Relaxed structures: Amm2 BaTiO3(010) on P213 RuSi(110)

3 cells of BaTiO3(010) on 2 of RuSi(110), with [10-1] along [1-10]; the film is strained by −3.4% and −4.5% in the plane and +2.1% along its normal. The learned potential PET-MAD placed the film on the substrate, for up to three pairs of terminations. DFT then relaxed up to 6 Å on each side of the interface, with the rest of the substrate held and the rest of the film rigid, and the same atoms of each slab alone.

The strained slab of Amm2 BaTiO3(010) alone (21 Ba, 63 O and 21 Ti atoms), relaxed in r2SCAN+rVV10:
105
Lattice="0 6.6485 0 -9.4023 0 0 0 0 33.6" pbc="T T F"
O -7.983 1.271 6.917
O -1.715 3.487 6.917
O -4.85 5.703 6.917
Ba -5.644 1.256 7.966
Ba -8.778 3.472 7.967
Ba -2.51 5.688 7.963
O -1.034 1.126 8.077
O -4.168 3.342 8.077
O -7.302 5.559 8.077
Ti -8.67 0.3 8.204
Ti -2.402 2.516 8.204
Ti -5.536 4.732 8.204
O -8.008 1.235 9.612
O -3.341 1.188 9.551
O -6.475 3.404 9.551
O -1.74 3.451 9.612
O -0.207 5.62 9.551
O -4.874 5.667 9.612
Ti -4.05 0.187 11.014
O -5.647 1.25 11.018
Ba -0.936 1.263 11.034
Ti -7.185 2.403 11.015
O -8.781 3.466 11.018
Ba -4.07 3.479 11.034
Ti -0.916 4.619 11.014
Ba -7.204 5.695 11.034
O -2.513 5.682 11.019
O -7.99 1.265 12.46
O -3.285 1.268 12.458
O -6.419 3.484 12.458
O -1.721 3.481 12.46
O -4.856 5.697 12.46
O -0.151 5.7 12.458
Ti -8.795 0.095 13.901
Ba -5.639 1.257 13.9
O -0.911 1.308 13.899
Ti -2.527 2.311 13.901
Ba -8.773 3.473 13.9
O -4.046 3.524 13.899
Ti -5.661 4.527 13.901
O -7.18 5.741 13.899
Ba -2.505 5.689 13.9
O -3.266 1.307 15.315
O -6.4 3.523 15.315
O -0.132 5.74 15.315
O -7.969 1.307 15.378
O -1.701 3.523 15.378
O -4.835 5.74 15.378
Ti -4.094 0.095 16.796
O -5.613 1.308 16.794
Ba -0.938 1.257 16.795
Ti -7.228 2.311 16.796
O -8.747 3.524 16.794
Ba -4.072 3.473 16.795
Ti -0.96 4.527 16.796
Ba -7.206 5.689 16.795
O -2.478 5.741 16.794
O -7.967 1.307 18.21
O -1.699 3.523 18.21
O -4.833 5.74 18.21
O -3.268 1.307 18.273
O -6.402 3.523 18.273
O -0.134 5.74 18.273
Ti -8.795 0.095 19.691
Ba -5.639 1.257 19.69
O -0.911 1.308 19.689
Ti -2.527 2.311 19.691
Ba -8.773 3.473 19.69
O -4.046 3.524 19.689
Ti -5.661 4.527 19.691
O -7.18 5.741 19.689
Ba -2.505 5.689 19.69
O -3.266 1.307 21.106
O -6.4 3.523 21.106
O -0.132 5.74 21.106
O -7.969 1.307 21.168
O -1.701 3.523 21.168
O -4.835 5.74 21.168
Ti -4.024 0.217 22.587
O -5.619 1.303 22.575
Ba -0.913 1.3 22.551
Ti -7.158 2.433 22.587
O -8.753 3.519 22.575
Ba -4.047 3.516 22.551
Ti -0.89 4.649 22.587
Ba -7.181 5.732 22.551
O -2.485 5.735 22.575
O -3.316 1.237 24.04
O -7.98 1.284 23.994
O -6.45 3.453 24.04
O -1.712 3.5 23.994
O -4.846 5.716 23.994
O -0.182 5.669 24.04
Ti -8.643 0.342 25.388
Ti -2.375 2.558 25.388
Ti -5.509 4.774 25.388
O -1.011 1.169 25.524
O -4.145 3.385 25.524
O -7.279 5.601 25.524
Ba -5.617 1.3 25.648
Ba -8.751 3.516 25.648
Ba -2.483 5.732 25.648
O -7.965 1.306 26.691
O -1.697 3.522 26.691
O -4.831 5.739 26.691
